Relaxed structures from a DFT study of randomly placed interstitial O atoms in TiAl (P4/mmm); 11.8 per 100 lattice sites

They can include metastable forms, forms that only their symmetry keeps from distorting, and reference structures, such as a clean host or a free molecule. Many lattices were held, and may come from another functional. Learned potentials proposed many of the starting structures, and made any amorphous part.

A periodic cell (102 Al, 24 O and 102 Ti atoms), relaxed in PBEsol with the lattice free:
228
Lattice="0.0011 11.2511 -8.3294 -14.0893 -2.8192 -4.1716 -5.6279 8.4414 12.4992" pbc="T T T"
Ti -12.69 7.05 -10.352
Ti -12.67 9.848 -10.391
Al -11.283 8.449 -8.354
Al -14.098 8.483 -8.372
Al -14.068 2.85 -8.335
Al -14.069 5.664 -8.344
Al -8.461 8.491 -8.338
Al -11.281 5.647 -8.175
Al -5.691 8.399 -8.22
Al -14.088 11.275 -8.243
O -5.597 11.255 -6.917
Ti -7.072 4.274 -6.261
Ti -15.492 7.064 -6.314
Ti -12.687 7.073 -6.276
Ti -9.874 7.075 -6.29
Ti -7.082 7.059 -6.257
Ti -15.474 9.823 -6.28
Ti -12.665 9.874 -6.296
Ti -9.909 9.872 -6.347
Ti -7.067 9.887 -6.268
Ti -1.39 9.886 -6.292
Ti -12.712 1.464 -6.249
Ti -12.711 4.265 -6.212
Ti -9.879 4.267 -6.183
Ti -4.253 7.057 -6.216
Ti -4.205 9.871 -6.221
Ti -15.427 12.612 -6.235
Ti -12.647 12.659 -6.228
Ti -4.231 12.662 -6.208
O -8.499 11.281 -5.712
Al -14.04 0.016 -4.423
Al -2.83 5.669 -4.416
Al -11.263 -0.009 -4.258
Al -14.076 8.449 -4.331
Al -8.48 8.422 -4.3
Al -16.839 11.202 -4.258
Al -11.314 2.84 -4.208
Al -8.47 2.849 -4.202
Al -5.626 2.847 -4.167
Al -14.154 2.901 -4.222
Al -14.105 5.676 -4.2
Al -11.292 5.663 -4.208
Al -8.472 5.673 -4.19
Al -5.683 5.651 -4.212
Al -11.279 8.465 -4.2
Al -5.654 8.483 -4.209
Al -2.814 8.516 -4.226
Al -14.065 11.222 -4.196
Al -11.297 11.242 -4.167
Al -2.803 11.271 -4.21
Al -11.221 14.006 -4.159
Al -5.636 14.022 -4.053
Al -5.581 11.279 -4.046
Al -8.438 11.241 -3.884
O -14.071 0.018 -2.583
O -2.844 5.707 -2.57
O -16.878 14.009 -2.487
Ti -9.932 1.416 -2.207
Ti -7.143 1.423 -2.178
Ti -12.706 4.244 -2.176
Ti -9.88 4.233 -2.204
Ti -15.496 7.023 -2.181
Ti -12.668 7.039 -2.199
Ti -9.881 7.028 -2.182
Ti -7.035 7.02 -2.167
Ti -15.511 9.841 -2.204
Ti -9.911 9.824 -2.184
Ti -6.999 9.812 -2.169
Ti -12.696 9.859 -2.17
Ti -9.885 12.621 -2.154
Ti -9.921 -1.397 -2.127
Ti -15.511 1.429 -2.065
Ti -12.676 1.45 -2.139
Ti -4.249 1.393 -2.137
Ti -7.092 4.26 -2.117
Ti -4.234 4.284 -2.078
Ti -1.431 4.318 -2.058
Ti -4.264 7.112 -2.129
Ti -1.419 7.14 -2.132
Ti -4.169 9.828 -2.107
Ti -12.679 12.633 -2.131
Ti -7.032 12.622 -2.052
Ti -4.15 12.619 -2.061
Ti -12.659 15.402 -2.08
Ti -7.035 15.412 -2.098
Ti -15.487 4.266 -2.029
Ti -15.411 12.566 -2.027
Ti -18.297 15.444 -1.965
Ti -15.421 15.428 -2.026
Ti -4.24 15.434 -2.021
O -2.799 2.841 -1.803
O -8.461 8.448 -1.657
O -14.087 8.44 -1.61
O -8.501 14.036 -1.515
Al -5.737 -0.045 -0.409
Al -5.73 2.814 -0.345
Al -8.54 0.015 -0.216
Al -11.275 5.634 -0.169
Al -5.57 13.993 -0.225
Al -11.301 0.036 -0.063
Al -14.031 2.795 -0.07
Al -11.286 2.834 -0.076
Al -8.532 2.784 -0.125
Al -5.61 5.674 -0.084
Al -11.252 11.216 -0.111
Al -5.621 11.178 -0.15
Al -16.843 14.054 -0.143
Al -2.792 0.01 -0.037
Al -14.043 5.594 0.035
Al -8.476 5.587 -0.028
Al -16.882 5.687 -0.005
Al -16.885 8.429 -0.047
Al -5.586 8.434 0.016
Al -2.801 8.422 -0.029
Al -16.893 11.162 -0.01
Al -2.79 11.225 -0.025
Al -14.038 14.038 -0.022
Al -11.311 13.961 0.032
Al -19.681 16.836 -0.034
Al -2.852 2.845 0.102
Al -11.269 8.433 0.104
Al -8.441 11.223 0.122
Al -14.055 11.28 0.068
Al -16.919 16.913 0.086
Al -2.834 5.684 0.16
Al -14.099 8.444 0.204
Al -8.43 8.431 0.165
Al -8.392 16.847 0.232
Al -8.486 14.048 0.311
O -5.648 2.775 1.488
O -5.526 14.058 1.608
O -11.383 16.832 1.598
O -16.874 2.784 1.652
O -16.867 14.07 1.675
Ti -7.069 1.352 1.936
Ti -9.908 1.414 1.964
Ti -1.416 1.404 2.021
Ti -12.628 4.165 2.036
Ti -9.85 4.158 1.957
Ti -7.074 4.188 1.97
Ti -9.842 6.948 1.96
Ti -6.963 6.945 1.984
Ti -12.657 6.989 2.024
Ti -6.954 9.826 2.023
Ti -4.168 9.805 1.985
Ti -12.67 9.888 2.037
Ti -9.872 9.862 2.044
Ti -4.184 12.578 2.012
Ti -15.397 4.207 2.088
Ti -4.276 4.235 2.137
Ti -15.505 7.007 2.057
Ti -18.308 9.878 2.141
Ti -15.508 9.909 2.081
Ti -6.988 12.636 2.056
Ti -12.687 12.674 2.128
Ti -9.849 12.664 2.106
Ti -12.756 15.409 2.128
Ti -6.969 15.444 2.147
Ti -9.921 15.452 2.118
Ti -9.919 18.218 2.061
Ti -4.217 7.064 2.159
Ti -18.284 12.665 2.186
Ti -15.447 12.658 2.159
Ti -4.174 15.41 2.24
Ti -15.469 15.511 2.162
O -8.431 8.408 2.426
O -8.433 16.858 2.524
O -11.23 5.609 2.595
O -14.066 8.447 2.56
O -16.87 8.467 2.609
O -11.266 11.241 2.636
O -5.597 11.211 2.657
Al -16.871 5.555 3.898
Al -16.858 2.741 3.989
Al -8.417 2.839 4.042
Al -2.807 5.641 3.961
Al -14.03 2.788 4.115
Al -2.81 2.781 4.101
Al -8.397 5.547 4.07
Al -5.676 5.569 4.132
Al -14.058 5.58 4.185
Al -5.587 8.401 4.235
Al -16.894 11.34 4.235
Al -8.411 14.03 4.217
Al -14.115 14.081 4.191
Al -11.28 14.12 4.21
Al -5.594 16.86 4.199
Al -11.259 8.44 4.315
Al -8.436 8.413 4.279
Al -14.123 11.3 4.267
Al -8.425 11.272 4.276
Al -11.278 5.605 4.426
Al -16.921 8.511 4.443
Al -14.063 8.46 4.429
Al -5.609 14.115 4.381
Al -8.465 16.883 4.398
Al -11.285 11.268 4.461
Al -5.577 11.288 4.484
O -16.876 5.51 5.727
Ti -9.867 4.164 6.165
Ti -18.284 7.003 6.247
Ti -15.493 7.017 6.23
Ti -12.712 7.009 6.249
Ti -9.844 7.006 6.17
Ti -7.009 6.993 6.157
Ti -7.005 9.835 6.179
Ti -9.838 9.854 6.208
Ti -9.874 12.699 6.248
Ti -4.235 7.029 6.269
Ti -4.218 9.833 6.291
Ti -15.506 9.897 6.255
Ti -12.692 9.879 6.256
Ti -7.028 12.677 6.299
Ti -7.028 15.531 6.302
O -8.425 5.595 6.74
O -8.423 8.389 6.831
Al -11.299 5.59 8.09
Al -8.462 11.272 8.183
Al -14.16 5.594 8.272
Al -5.584 5.643 8.31
Al -14.126 8.434 8.283
Al -5.603 8.428 8.342
Al -11.321 8.464 8.329
Al -5.687 11.269 8.4
Al -8.429 8.422 8.664
Ti -12.817 6.991 10.34
Ti -6.937 7.022 10.388
Ti -6.978 9.832 10.413

A periodic cell (102 Al, 24 O and 102 Ti atoms), relaxed in PBEsol with the lattice free:
228
Lattice="-0.0086 8.4691 -12.4704 -14.0411 -2.8107 -4.1581 -5.6256 11.2951 8.3117" pbc="T T T"
Ti -9.879 7.005 -14.55
Ti -12.648 7.065 -14.554
Ti -7.059 7.015 -14.491
Al -14.046 5.625 -12.503
Al -11.261 5.63 -12.49
Al -8.474 5.624 -12.47
Al -11.256 8.429 -12.48
Al -8.45 8.404 -12.484
Al -14.009 8.471 -12.462
Al -2.804 8.556 -12.496
Al -5.626 8.433 -12.431
Al -16.815 11.322 -12.263
O -8.459 11.29 -10.722
Ti -15.42 7.075 -10.463
Ti -1.381 7.09 -10.501
Ti -9.877 9.829 -10.469
Ti -15.404 9.922 -10.48
Ti -15.388 12.741 -10.451
Ti -9.852 4.228 -10.391
Ti -12.649 4.294 -10.404
Ti -9.876 7.045 -10.4
Ti -7.033 7.038 -10.408
Ti -4.211 7.047 -10.428
Ti -12.651 7.074 -10.438
Ti -7.02 9.835 -10.42
Ti -4.192 9.821 -10.419
Ti -12.647 9.868 -10.442
Ti -1.363 9.855 -10.407
Ti -12.644 12.709 -10.439
O -14.061 2.873 -9.92
O -2.789 11.301 -9.935
Al -8.434 5.63 -8.622
Al -11.188 2.843 -8.537
Al -11.234 11.268 -8.496
Al -8.397 2.773 -8.416
Al -5.575 5.64 -8.4
Al -11.285 5.692 -8.384
Al -5.624 8.429 -8.378
Al -8.468 8.476 -8.4
Al -16.838 11.294 -8.369
Al -5.674 11.254 -8.364
Al -16.808 14.132 -8.361
Al -14.013 0.047 -8.254
Al -14.024 5.731 -8.322
Al -2.802 8.403 -8.337
Al -14.087 8.488 -8.331
Al -11.261 8.467 -8.327
Al -14.036 11.309 -8.33
Al -14.057 14.109 -8.315
Al -11.283 14.096 -8.309
Al -8.469 14.098 -8.309
Al -5.653 14.083 -8.29
Al -2.797 5.693 -8.152
Al -8.502 11.243 -8.208
Al -14.105 2.877 -8.086
Al -2.796 11.261 -8.102
O -8.473 5.617 -6.799
O -11.189 2.853 -6.7
Ti -4.241 12.68 -6.383
Ti -18.274 12.757 -6.402
Ti -9.833 1.366 -6.262
Ti -7.032 4.216 -6.255
Ti -15.488 4.291 -6.264
Ti -4.284 4.277 -6.284
Ti -7.033 7.013 -6.288
Ti -12.697 9.819 -6.264
Ti -7.033 9.81 -6.334
Ti -4.263 9.865 -6.338
Ti -15.444 9.969 -6.279
Ti -7.032 12.609 -6.35
Ti -15.508 12.724 -6.255
Ti -12.725 12.715 -6.254
Ti -9.862 12.695 -6.326
Ti -18.263 15.547 -6.338
Ti -15.496 15.503 -6.259
Ti -4.124 15.489 -6.265
Ti -12.637 1.428 -6.247
Ti -9.795 4.205 -6.177
Ti -12.665 4.262 -6.249
Ti -1.422 4.269 -6.224
Ti -12.672 7.036 -6.194
Ti -9.873 7.033 -6.222
Ti -4.272 7.067 -6.238
Ti -1.415 7.118 -6.244
Ti -15.476 7.162 -6.235
Ti -9.844 9.816 -6.247
Ti -7.062 15.446 -6.226
Ti -12.699 15.493 -6.195
Ti -9.91 15.482 -6.19
O -5.601 16.942 -6.216
O -11.288 11.282 -5.924
O -16.894 8.575 -5.705
Al -2.839 8.521 -4.459
Al -2.821 11.358 -4.382
Al -8.422 14.004 -4.364
Al -5.597 14.043 -4.355
Al -8.466 16.907 -4.431
Al -2.897 5.646 -4.303
Al -11.253 8.406 -4.331
Al -8.372 11.254 -4.327
Al -14.012 -2.741 -4.185
Al -14.031 0.046 -4.151
Al -5.66 2.871 -4.236
Al -14.076 5.647 -4.182
Al -11.222 5.557 -4.201
Al -5.662 5.637 -4.17
Al -8.388 8.405 -4.224
Al -14.069 8.469 -4.15
Al -5.67 8.46 -4.231
Al -14.1 11.302 -4.16
Al -5.593 11.278 -4.232
Al -16.94 14.131 -4.188
Al -14.112 14.132 -4.187
Al -11.256 14.148 -4.164
Al -11.296 16.922 -4.179
Al -5.561 16.958 -4.153
Al -11.261 0.036 -4.104
Al -13.98 2.848 -4.12
Al -8.43 2.857 -4.083
Al -2.843 2.858 -4.149
Al -11.257 11.324 -4.092
Al -16.854 11.364 -4.114
Al -11.215 2.799 -4.008
Al -8.427 5.603 -4.042
Al -16.801 5.654 -3.964
Al -16.903 8.466 -3.868
Al -8.459 -0.004 -3.805
O -2.817 8.557 -2.616
O -8.423 16.93 -2.582
O -11.215 8.402 -2.429
Ti -7.035 15.467 -2.376
Ti -9.775 9.912 -2.258
Ti -6.991 12.69 -2.271
Ti -9.768 12.771 -2.279
Ti -1.397 4.233 -2.155
Ti -4.223 4.267 -2.158
Ti -4.192 7.099 -2.164
Ti -12.664 9.88 -2.167
Ti -7.029 9.867 -2.161
Ti -4.231 9.976 -2.163
Ti -12.704 12.767 -2.224
Ti -4.208 12.794 -2.171
Ti -15.372 1.418 -2.104
Ti -4.162 1.433 -2.132
Ti -1.382 1.484 -2.128
Ti -9.798 6.94 -2.058
Ti -12.686 6.961 -2.086
Ti -6.971 7.013 -2.061
Ti -15.455 7.092 -2.05
Ti -18.218 9.941 -2.11
Ti -15.436 9.906 -2.135
Ti -15.471 12.728 -2.131
Ti -18.241 12.751 -2.076
Ti -12.654 15.516 -2.125
Ti -9.855 15.512 -2.116
Ti -12.627 1.413 -2.022
Ti -9.871 1.394 -1.982
Ti -7.027 1.43 -2.028
Ti -12.622 4.217 -2.021
Ti -9.846 4.204 -1.982
Ti -7.03 4.243 -2.011
Ti -15.355 4.3 -2.038
O -11.191 11.386 -1.773
O -5.547 2.844 -1.567
O -2.826 5.648 -1.578
O -8.43 11.388 -1.536
O -8.371 14.078 -1.535
O -5.676 14.137 -1.538
Al -8.423 8.423 -0.321
Al -5.56 8.512 -0.33
Al -11.245 8.442 -0.226
Al -5.688 16.979 -0.159
Al -8.46 2.813 -0.133
Al -2.734 2.827 -0.055
Al -14.051 8.494 -0.058
Al -14.081 11.306 -0.122
Al -5.636 11.33 -0.069
Al -14 2.834 0.019
Al -11.27 2.812 0
Al -11.24 5.626 -0.032
Al -8.421 5.644 -0.032
Al -16.805 5.721 0.049
Al -14.013 5.682 0.011
Al -16.789 8.516 0.044
Al -16.833 11.281 -0.033
Al -11.277 14.153 0.021
Al -5.644 5.687 0.07
Al -11.264 11.323 0.08
Al -2.798 5.686 0.244
Al -5.574 2.818 0.265
Al -8.387 11.322 0.313
Al -5.62 14.15 0.302
Al -8.456 14.159 0.299
O -8.42 8.437 1.511
O -5.634 8.475 1.501
O -11.217 8.402 1.608
Ti -9.874 4.275 2.037
Ti -12.632 9.885 2.014
Ti -12.707 12.741 1.973
Ti -9.876 12.745 2.043
Ti -4.231 4.225 2.054
Ti -7.044 4.301 2.074
Ti -12.65 7.014 2.136
Ti -15.386 7.098 2.09
Ti -18.163 7.162 2.089
Ti -15.424 9.883 2.07
Ti -18.211 9.969 2.082
Ti -7.037 12.749 2.119
Ti -9.814 7.033 2.187
Ti -4.231 7.099 2.242
Ti -9.856 9.844 2.173
Ti -4.234 9.888 2.22
Ti -7.024 7.069 2.267
Ti -7.022 9.839 2.268
O -2.772 5.644 2.503
O -11.294 11.333 2.624
O -5.623 11.335 2.595
O -14.004 11.3 2.681
Al -16.825 8.51 4.141
Al -14.016 8.44 4.201
Al -8.486 8.465 4.338
Al -5.64 8.45 4.259
Al -8.441 11.289 4.263
Al -11.245 8.442 4.357
Al -5.595 11.341 4.439
Al -11.253 11.292 4.479
Ti -9.859 9.9 6.32
Ti -7.048 9.977 6.298

A periodic cell (102 Al, 24 O and 102 Ti atoms), relaxed in PBEsol with the lattice free:
228
Lattice="11.2363 8.4366 -4.1717 -5.6217 11.2564 8.35 8.4345 -2.8155 12.5284" pbc="T T T"
Al 11.23 8.478 -4.061
Ti 9.799 9.888 -2.18
Ti 9.864 6.974 -2.12
O 11.202 8.477 -1.591
O 8.456 5.605 -1.544
Al 5.615 5.627 0.014
Al 5.604 8.378 0.034
Al 2.809 2.778 0.114
Al 8.382 8.408 0.115
Al 8.432 5.597 0.299
Al 11.219 8.35 0.286
Al 8.413 11.223 0.348
O 2.798 5.705 1.627
Ti 1.379 4.251 1.922
Ti 1.393 1.411 1.958
Ti 4.208 4.266 2.046
Ti 4.275 1.393 2.062
Ti 6.982 4.201 2.115
Ti 9.806 4.178 2.139
Ti 6.983 6.995 2.119
Ti 9.795 6.999 2.136
Ti 12.657 6.956 2.119
Ti 1.362 7.087 2.058
Ti 4.181 9.785 2.092
Ti 6.967 9.763 2.108
Ti 9.796 9.784 2.106
Ti 12.64 9.755 2.064
Ti 6.965 12.644 2.061
Ti 9.807 12.711 2.091
Ti 7.007 15.507 2.089
Ti 4.212 7.069 2.174
O 2.776 2.814 2.532
O 14.089 8.396 2.588
O 0.024 2.81 2.704
Al 5.505 14.036 3.948
Al 8.349 14.078 3.876
Al 5.572 16.855 3.918
Al -0.019 8.468 4.046
Al 2.841 -0.067 4.094
Al 14.074 5.566 4.076
Al 8.392 11.228 4.104
Al 11.19 11.236 4.124
Al 2.79 11.298 4.144
Al 5.661 2.813 4.231
Al 8.434 2.801 4.177
Al 5.592 5.625 4.2
Al 8.413 5.611 4.176
Al 11.255 5.587 4.173
Al -2.784 5.675 4.239
Al 5.598 8.44 4.19
Al 8.399 8.417 4.165
Al 11.197 8.419 4.19
Al 2.767 8.463 4.19
Al 5.573 11.267 4.152
Al 0.037 5.718 4.252
Al 2.809 14.106 4.324
Al 2.83 2.815 4.385
Al 2.817 5.682 4.397
Al 14.047 8.395 4.417
Al -0.015 2.811 4.541
O 8.409 14.068 5.714
O 5.669 16.774 5.76
Ti 12.604 7.009 6.135
Ti 15.496 7.01 6.127
Ti 4.29 1.326 6.195
Ti 7.097 1.385 6.25
Ti 9.88 4.222 6.207
Ti 12.647 4.185 6.23
Ti 9.814 7.026 6.187
Ti 4.225 9.891 6.245
Ti 7.002 9.851 6.181
Ti 9.801 9.85 6.163
Ti 12.623 9.874 6.155
Ti 1.452 9.968 6.226
Ti 6.982 12.612 6.184
Ti 9.82 12.649 6.244
Ti -1.332 12.676 6.216
Ti 7.027 18.262 6.228
Ti 4.276 4.24 6.295
Ti 7.109 4.243 6.258
Ti 1.398 4.27 6.282
Ti -1.405 7.134 6.315
Ti 4.25 7.141 6.303
Ti 7.062 7.088 6.25
Ti 1.42 7.156 6.319
Ti -1.42 9.961 6.269
Ti 4.153 12.613 6.276
Ti 1.403 12.698 6.298
Ti 12.636 12.65 6.294
Ti 4.201 15.445 6.278
Ti 1.374 15.452 6.286
Ti 9.82 15.494 6.301
Ti 7.011 15.384 6.378
O 2.82 2.743 6.55
O 0.018 8.609 6.734
O 14.049 5.647 6.771
O 5.568 13.999 6.819
Al 5.702 2.796 8.048
Al 2.849 5.703 8.049
Al -0.016 5.642 8.068
Al 5.693 5.686 8.056
Al 11.255 8.435 8.182
Al 16.832 8.429 8.203
Al 14.047 8.497 8.232
Al 8.401 11.279 8.187
Al 5.677 -0.038 8.289
Al 8.475 -0.002 8.299
Al 8.502 2.836 8.278
Al 11.269 2.801 8.336
Al 8.481 5.639 8.283
Al 11.206 5.632 8.347
Al -2.825 8.489 8.318
Al 5.642 8.494 8.311
Al 8.448 8.467 8.328
Al 14.056 11.247 8.348
Al 11.211 11.261 8.348
Al 8.406 16.843 8.349
Al 2.791 2.834 8.448
Al 14.065 2.767 8.378
Al 16.873 5.602 8.428
Al 2.874 8.523 8.36
Al -2.774 11.24 8.422
Al 5.636 11.217 8.394
Al 0.02 11.324 8.399
Al 2.817 11.271 8.376
Al 0.021 14.086 8.411
Al 2.773 14.035 8.456
Al 8.487 14.006 8.522
Al 11.247 14.038 8.483
Al 14.047 5.611 8.591
Al 0.013 8.507 8.573
Al 5.64 16.84 8.603
Al 5.616 14.053 8.658
O 5.629 2.893 9.874
O -0.001 5.62 9.902
O 2.847 5.63 9.883
O 5.616 5.63 9.906
Ti 7.023 -1.371 10.303
Ti 4.221 1.395 10.344
Ti 7.036 1.407 10.327
Ti 12.602 7.029 10.331
Ti 9.814 1.444 10.369
Ti 12.677 1.422 10.445
Ti 7.094 4.236 10.446
Ti 9.852 4.241 10.439
Ti 12.635 4.219 10.409
Ti 15.45 4.195 10.409
Ti 9.811 7.008 10.378
Ti 15.448 7.033 10.376
Ti 6.989 9.818 10.416
Ti 9.821 9.816 10.369
Ti -1.399 9.857 10.399
Ti 1.429 9.877 10.44
Ti 12.637 9.86 10.373
Ti 4.212 4.211 10.532
Ti 1.409 7.054 10.466
Ti 4.224 7.09 10.504
Ti 7.074 7.084 10.453
Ti 15.449 9.821 10.462
Ti 4.216 9.861 10.457
Ti 4.196 12.62 10.453
Ti 7.002 12.621 10.475
Ti 1.412 12.657 10.469
Ti 9.856 12.662 10.525
Ti 12.676 12.663 10.545
Ti 7.06 15.424 10.459
Ti 9.863 15.466 10.474
O 11.235 -0.035 10.824
O 11.23 8.437 10.941
O 8.431 11.201 10.895
O 14.01 8.405 11
O 16.871 8.423 11.035
Al 11.223 2.846 12.297
Al 5.633 5.615 12.315
Al 8.345 0.069 12.449
Al 11.274 11.248 12.362
Al 8.357 2.819 12.462
Al 8.465 5.629 12.464
Al 11.244 5.627 12.508
Al 0.008 8.408 12.497
Al 2.801 8.425 12.507
Al 5.617 8.47 12.477
Al 0.009 11.236 12.516
Al 5.575 11.247 12.54
Al 2.805 11.252 12.515
Al 5.619 14.052 12.517
Al 8.419 14.1 12.547
Al 11.245 14.103 12.492
Al 14.11 14.118 12.509
Al 11.257 16.897 12.498
Al 5.605 2.73 12.605
Al 2.75 5.613 12.616
Al 8.378 8.39 12.57
Al 14.081 11.254 12.552
Al 8.364 11.236 12.728
Al 11.197 8.365 12.772
Al 14.031 8.379 12.832
O 5.626 5.59 14.129
O 11.212 11.28 14.218
Ti -1.362 9.784 14.542
Ti 1.409 9.846 14.531
Ti 4.209 9.855 14.526
Ti 7.004 12.662 14.541
Ti 9.782 12.702 14.542
Ti 12.632 12.704 14.519
Ti 9.85 15.484 14.518
Ti 12.639 15.497 14.503
Ti 7.031 1.438 14.607
Ti 4.229 7.045 14.593
Ti 7.027 7.044 14.618
Ti 9.818 7.008 14.587
Ti 6.991 9.834 14.551
Ti 9.778 9.828 14.551
Ti 12.582 9.796 14.565
Ti 4.225 12.672 14.552
Ti 4.234 4.176 14.719
Ti 7.047 4.195 14.66
Ti 1.415 7.041 14.651
Al 2.832 8.469 16.517
Al 5.641 11.269 16.524
Al 11.203 14.067 16.53
Al 5.625 8.449 16.672
Al 8.437 8.459 16.682
Al 8.431 11.264 16.671
Al 5.668 5.672 16.84
Ti 4.243 9.858 18.599
Ti 4.251 7.037 18.783
O 2.842 8.514 19.178
